Relaxed structures from a DFT study of BF3 adsorbed on β-Si3N4(0001) with 6.0 NH2 and 6.0 NH per nm²

They can include metastable forms and reference structures, such as a clean host or a free molecule. Learned potentials proposed many of the starting structures, and made any amorphous part.

A slab (BF3H45N69Si45), relaxed in r2SCAN+rVV10 with the first 60 atoms held:
163
Lattice="13.1581 0 0 -6.5791 11.3953 0 0 0 26" pbc="T T F"
H 10.907 0.976 5
H 6.859 1.361 5
H 1.971 1.461 5
H 4.328 4.775 5
H 0.28 5.159 5
H 8.55 5.26 5
H -2.251 8.573 5
H 6.859 8.957 5
H 1.971 9.058 5
H 4.546 1.866 5.36
H -0.657 2.727 5.36
H 9.268 3.005 5.359
H -2.033 5.664 5.36
H 5.922 6.525 5.36
H 2.689 6.803 5.359
H 4.546 9.463 5.36
H -0.657 10.323 5.36
H -3.89 10.602 5.359
N 8.772 0 6.197
Si 10.487 0.212 6.197
Si 7.731 1.379 6.197
Si 1.52 2.207 6.197
N -0.203 2.392 6.197
N 4.609 2.426 6.197
N 8.752 2.779 6.197
N 2.193 3.798 6.197
Si 3.908 4.011 6.197
Si 1.152 5.177 6.197
Si 8.099 6.006 6.197
N -1.97 6.225 6.197
N 6.376 6.191 6.197
N 2.173 6.577 6.197
N -4.386 7.597 6.197
Si -2.672 7.809 6.197
Si 7.731 8.975 6.197
Si 1.52 9.804 6.197
N -0.203 9.989 6.197
N 4.609 10.023 6.197
N -4.406 10.375 6.197
N 4.386 0 7.649
N 10.985 1.02 7.649
N 1.97 1.372 7.649
N 6.782 1.406 7.649
Si 5.059 1.591 7.649
Si -1.152 2.42 7.649
Si 9.251 3.586 7.649
N -2.193 3.799 7.649
N 4.406 4.818 7.649
N 0.203 5.205 7.649
N 8.549 5.171 7.649
Si -1.52 5.389 7.649
Si 5.427 6.218 7.649
Si 2.672 7.384 7.649
N 4.386 7.597 7.649
N -2.173 8.617 7.649
N 1.97 8.969 7.649
N 6.782 9.003 7.649
Si 5.059 9.188 7.649
Si -1.152 10.017 7.649
Si -3.908 11.183 7.649
N 8.771 0 9.127
Si 10.491 0.203 9.102
Si 7.737 1.39 9.104
Si 1.503 2.206 9.103
N -0.221 2.391 9.096
N 4.621 2.416 9.098
N 8.758 2.792 9.095
N 2.193 3.796 9.119
Si 3.91 3.997 9.09
Si 1.154 5.183 9.103
Si 8.089 6.006 9.102
N -1.963 6.21 9.096
N 6.362 6.191 9.092
N 2.183 6.586 9.101
N -4.385 7.597 9.128
Si -2.664 7.797 9.103
Si 7.741 8.988 9.101
Si 1.506 9.806 9.103
N -0.22 9.987 9.097
N 4.617 10.013 9.093
N -4.397 10.39 9.097
N 4.402 4.817 10.542
Si 5.418 6.219 10.546
N 10.986 1.002 10.556
N 1.95 1.38 10.556
N 6.797 1.413 10.559
Si 5.081 1.588 10.561
Si -1.165 2.408 10.56
Si 9.242 3.599 10.56
N 0.211 5.197 10.553
N 8.525 5.172 10.557
Si -1.506 5.382 10.559
Si 2.669 7.405 10.554
N 4.39 7.606 10.644
N -2.174 8.6 10.558
N 1.96 8.982 10.562
N 6.797 9.012 10.554
Si 5.08 9.191 10.551
Si -1.17 10.005 10.558
Si -3.916 11.204 10.562
N 4.385 0.005 10.655
N 10.96 3.797 10.652
N -0.164 2.402 11.942
N 4.589 2.476 11.942
N 8.741 2.727 11.941
N 6.411 6.222 11.945
N -2.011 6.253 11.941
N 2.164 6.526 11.93
N -0.166 10.005 11.942
N 4.567 10.057 11.934
N -4.419 10.332 11.942
Si 10.476 0.234 12.024
Si 7.714 1.364 12.035
Si 1.53 2.199 12.031
Si 3.857 4.003 11.956
Si 1.13 5.165 12.027
Si 8.117 6.003 12.023
Si -2.685 7.824 12.024
Si 7.726 8.964 12.019
Si 1.527 9.818 12.018
N 2.181 3.8 12.13
N 8.775 0 12.176
N 8.766 7.594 12.175
H 9.487 2.703 12.635
H -0.509 3.054 12.645
H -2.408 5.622 12.635
H 6.119 6.963 12.587
H -3.68 10.315 12.643
H -0.5 10.692 12.62
H 4.223 1.859 12.666
H 4.253 9.415 12.655
H 2.375 7.037 12.779
H 5.423 5.055 13.317
N 10.908 1.121 13.435
N 6.732 1.255 13.441
N 2.11 1.424 13.441
N 4.421 4.868 13.443
N 8.66 5.174 13.433
H 3.995 5.796 13.444
N -2.266 8.728 13.431
N 6.717 8.876 13.423
N 0.189 5.1 13.458
N 2.008 8.963 13.464
H 11.88 1.323 13.615
H 8.339 4.228 13.577
H -0.502 5.811 13.636
H -1.3 8.973 13.582
H 6.112 9.663 13.609
H 1.814 0.494 13.684
H 6.067 1.97 13.7
H 1.329 8.311 13.837
H 2.297 2.006 14.246
H 2.297 9.579 14.212
H 7.201 0.898 14.261
H 10.408 0.889 14.281
H 0.709 4.838 14.286
H 8.591 5.71 14.288
H -2.718 8.438 14.286
H 7.197 8.587 14.264
F 4.592 2.917 14.885
B 4.148 4.235 14.906
F 2.777 4.294 15.136
F 4.856 5.005 15.8

A slab (BF3H45N69Si45), relaxed in r2SCAN+rVV10 with the first 60 atoms held:
163
Lattice="13.1581 0 0 -6.5791 11.3953 0 0 0 26" pbc="T T F"
H 10.907 0.976 5
H 6.859 1.361 5
H 1.971 1.461 5
H 4.328 4.775 5
H 0.28 5.159 5
H 8.55 5.26 5
H -2.251 8.573 5
H 6.859 8.957 5
H 1.971 9.058 5
H 4.546 1.866 5.36
H -0.657 2.727 5.36
H 9.268 3.005 5.359
H -2.033 5.664 5.36
H 5.922 6.525 5.36
H 2.689 6.803 5.359
H 4.546 9.463 5.36
H -0.657 10.323 5.36
H -3.89 10.602 5.359
N 8.772 0 6.197
Si 10.487 0.212 6.197
Si 7.731 1.379 6.197
Si 1.52 2.207 6.197
N -0.203 2.392 6.197
N 4.609 2.426 6.197
N 8.752 2.779 6.197
N 2.193 3.798 6.197
Si 3.908 4.011 6.197
Si 1.152 5.177 6.197
Si 8.099 6.006 6.197
N -1.97 6.225 6.197
N 6.376 6.191 6.197
N 2.173 6.577 6.197
N -4.386 7.597 6.197
Si -2.672 7.809 6.197
Si 7.731 8.975 6.197
Si 1.52 9.804 6.197
N -0.203 9.989 6.197
N 4.609 10.023 6.197
N -4.406 10.375 6.197
N 4.386 0 7.649
N 10.985 1.02 7.649
N 1.97 1.372 7.649
N 6.782 1.406 7.649
Si 5.059 1.591 7.649
Si -1.152 2.42 7.649
Si 9.251 3.586 7.649
N -2.193 3.799 7.649
N 4.406 4.818 7.649
N 0.203 5.205 7.649
N 8.549 5.171 7.649
Si -1.52 5.389 7.649
Si 5.427 6.218 7.649
Si 2.672 7.384 7.649
N 4.386 7.597 7.649
N -2.173 8.617 7.649
N 1.97 8.969 7.649
N 6.782 9.003 7.649
Si 5.059 9.188 7.649
Si -1.152 10.017 7.649
Si -3.908 11.183 7.649
Si 10.492 0.198 9.102
Si 7.739 1.389 9.101
Si 1.506 2.209 9.103
N -0.22 2.388 9.095
N 4.618 2.417 9.092
N 8.759 2.791 9.094
N 2.192 3.8 9.128
Si 3.912 4.001 9.102
Si 1.159 5.189 9.103
Si 8.084 6.006 9.104
N -1.96 6.211 9.097
N 6.359 6.192 9.096
N 2.178 6.593 9.096
N -4.382 7.597 9.129
Si -2.664 7.796 9.096
Si 7.736 8.985 9.103
Si 1.507 9.802 9.104
N -0.219 9.99 9.093
N 4.615 10.007 9.096
N -4.395 10.385 9.097
N 2.192 11.392 9.129
Si -1.162 10.024 10.548
N 4.386 0.01 10.639
N 10.983 0.997 10.557
N 1.957 1.381 10.555
N 6.797 1.422 10.554
Si 5.078 1.597 10.553
Si -1.164 2.396 10.557
Si 9.243 3.602 10.557
N 10.964 3.788 10.644
N 4.41 4.802 10.556
N 0.214 5.216 10.558
N 8.531 5.176 10.556
Si -1.503 5.368 10.55
Si 5.414 6.208 10.56
Si 2.661 7.397 10.563
N -2.15 8.597 10.562
N 1.932 8.967 10.565
N 6.794 9.008 10.555
Si 5.074 9.182 10.56
Si -3.912 11.204 10.553
N 4.38 7.596 10.652
N -0.158 2.399 11.936
N 4.568 2.456 11.937
N 8.747 2.736 11.943
N -2.03 6.22 11.941
N 6.418 6.212 11.942
N 2.165 6.516 11.943
N 4.56 10.047 11.939
N -4.399 10.311 11.919
Si 10.472 0.224 12.025
Si 7.726 1.374 12.02
Si 1.536 2.201 12.026
Si 3.899 4.027 12.022
Si 1.142 5.147 12.024
Si 8.108 5.998 12.029
Si -2.71 7.779 11.969
Si 7.716 8.963 12.026
Si 1.528 9.809 12.028
N -0.18 10.063 11.954
N 8.764 0.001 12.178
N 2.197 3.791 12.177
N 8.77 7.597 12.151
H -0.429 10.865 12.543
H 4.158 1.819 12.619
H 9.494 2.706 12.636
H -0.502 3.059 12.632
H -2.517 5.586 12.58
H 2.925 6.468 12.623
H 6.084 6.882 12.636
H 4.168 9.416 12.637
H -3.852 10.498 12.751
H -1.403 9.296 13.217
N 10.903 1.126 13.431
N 6.713 1.278 13.414
N 2.097 1.39 13.44
N 4.327 4.929 13.428
N 0.142 5.042 13.423
N 8.707 5.215 13.436
N 6.745 8.872 13.441
N 2.07 8.968 13.43
H 1.791 8.005 13.542
N -1.994 8.496 13.489
H 11.883 1.313 13.589
H 6.045 2.018 13.573
H 5.301 5.141 13.588
H -0.63 5.674 13.555
H 6.084 9.618 13.601
H 1.736 0.488 13.71
H 8.39 4.287 13.667
H -1.284 7.812 13.755
H 8.8 5.813 14.248
H 10.448 0.824 14.281
H 7.171 1 14.27
H 2.215 1.977 14.252
H 3.866 4.646 14.28
H 0.593 4.798 14.291
H 7.289 8.681 14.274
H 1.982 9.479 14.297
F -3.611 9.909 14.645
B -2.803 8.792 14.852
F -3.569 7.67 15.146
F -1.849 9.029 15.817

A slab (H45N69Si45), relaxed in r2SCAN+rVV10 with the first 60 atoms held:
159
Lattice="13.1581 0 0 -6.5791 11.3953 0 0 0 26" pbc="T T F"
H 10.907 0.976 5
H 6.859 1.361 5
H 1.971 1.461 5
H 4.328 4.775 5
H 0.28 5.159 5
H 8.55 5.26 5
H -2.251 8.573 5
H 6.859 8.957 5
H 1.971 9.058 5
H 4.546 1.866 5.36
H -0.657 2.727 5.36
H 9.268 3.005 5.359
H -2.033 5.664 5.36
H 5.922 6.525 5.36
H 2.689 6.803 5.359
H 4.546 9.463 5.36
H -0.657 10.323 5.36
H -3.89 10.602 5.359
N 8.772 0 6.197
Si 10.487 0.212 6.197
Si 7.731 1.379 6.197
Si 1.52 2.207 6.197
N -0.203 2.392 6.197
N 4.609 2.426 6.197
N 8.752 2.779 6.197
N 2.193 3.798 6.197
Si 3.908 4.011 6.197
Si 1.152 5.177 6.197
Si 8.099 6.006 6.197
N -1.97 6.225 6.197
N 6.376 6.191 6.197
N 2.173 6.577 6.197
N -4.386 7.597 6.197
Si -2.672 7.809 6.197
Si 7.731 8.975 6.197
Si 1.52 9.804 6.197
N -0.203 9.989 6.197
N 4.609 10.023 6.197
N -4.406 10.375 6.197
N 4.386 0 7.649
N 10.985 1.02 7.649
N 1.97 1.372 7.649
N 6.782 1.406 7.649
Si 5.059 1.591 7.649
Si -1.152 2.42 7.649
Si 9.251 3.586 7.649
N -2.193 3.799 7.649
N 4.406 4.818 7.649
N 0.203 5.205 7.649
N 8.549 5.171 7.649
Si -1.52 5.389 7.649
Si 5.427 6.218 7.649
Si 2.672 7.384 7.649
N 4.386 7.597 7.649
N -2.173 8.617 7.649
N 1.97 8.969 7.649
N 6.782 9.003 7.649
Si 5.059 9.188 7.649
Si -1.152 10.017 7.649
Si -3.908 11.183 7.649
N 8.772 0 9.131
Si 10.493 0.2 9.102
Si 7.738 1.39 9.102
Si 1.506 2.208 9.102
N -0.219 2.392 9.095
N 4.617 2.413 9.095
N 8.76 2.792 9.095
N 2.193 3.798 9.131
Si 3.914 3.999 9.102
Si 1.159 5.189 9.102
Si 8.085 6.006 9.102
N -1.962 6.211 9.095
N 6.36 6.19 9.095
N 2.181 6.59 9.095
N -4.386 7.597 9.131
Si -2.665 7.797 9.102
Si 7.738 8.987 9.102
Si 1.506 9.805 9.102
N -0.219 9.988 9.095
N 4.617 10.01 9.095
N -4.399 10.389 9.095
N 4.386 0 10.649
N 10.99 1.002 10.557
N 1.952 1.376 10.556
N 6.795 1.42 10.556
Si 5.075 1.587 10.556
Si -1.163 2.408 10.557
Si 9.246 3.602 10.556
N -2.193 3.798 10.649
N 4.411 4.801 10.556
N 0.216 5.218 10.556
N 8.531 5.175 10.556
Si -1.504 5.386 10.556
Si 5.416 6.207 10.556
Si 2.667 7.4 10.556
N 4.386 7.597 10.649
N -2.168 8.6 10.556
N 1.952 8.973 10.556
N 6.795 9.016 10.556
Si 5.075 9.184 10.556
Si -1.163 10.005 10.556
Si -3.912 11.199 10.556
N -0.157 2.42 11.938
N 4.562 2.452 11.938
N 8.754 2.724 11.938
N 6.421 6.218 11.938
N -2.017 6.251 11.938
N 2.174 6.523 11.938
N -0.157 10.016 11.938
N 4.562 10.049 11.938
N -4.405 10.322 11.938
Si 10.476 0.226 12.019
Si 7.723 1.362 12.019
Si 1.537 2.209 12.019
Si 3.897 4.025 12.019
Si 1.144 5.161 12.019
Si 8.116 6.007 12.019
Si -2.682 7.824 12.019
Si 7.723 8.96 12.019
Si 1.537 9.805 12.019
N 8.772 0 12.184
N 2.193 3.799 12.184
N -4.386 7.597 12.184
H 4.144 1.819 12.62
H 9.511 2.679 12.62
H -0.497 3.098 12.62
H -2.434 5.618 12.62
H 2.931 6.479 12.62
H 6.082 6.896 12.62
H 4.145 9.415 12.62
H -3.649 10.277 12.62
H -0.497 10.694 12.62
N 10.917 1.128 13.427
N 6.722 1.293 13.427
N 2.098 1.377 13.427
N 4.338 4.927 13.427
N 0.143 5.091 13.427
N 8.677 5.175 13.427
N -2.242 8.726 13.427
N 6.722 8.89 13.427
N 2.099 8.973 13.427
H 1.786 0.425 13.559
H 11.897 1.333 13.559
H 6.054 2.039 13.559
H 8.366 4.223 13.559
H 5.318 5.132 13.56
H -0.525 5.838 13.559
H 1.785 8.022 13.559
H -1.263 8.933 13.559
H 6.055 9.637 13.56
H 10.487 0.805 14.282
H 7.218 1.083 14.282
H 2.032 1.911 14.282
H 3.908 4.602 14.282
H 0.638 4.88 14.282
H 8.612 5.709 14.282
H -2.672 8.403 14.282
H 7.219 8.68 14.281
H 2.032 9.508 14.281
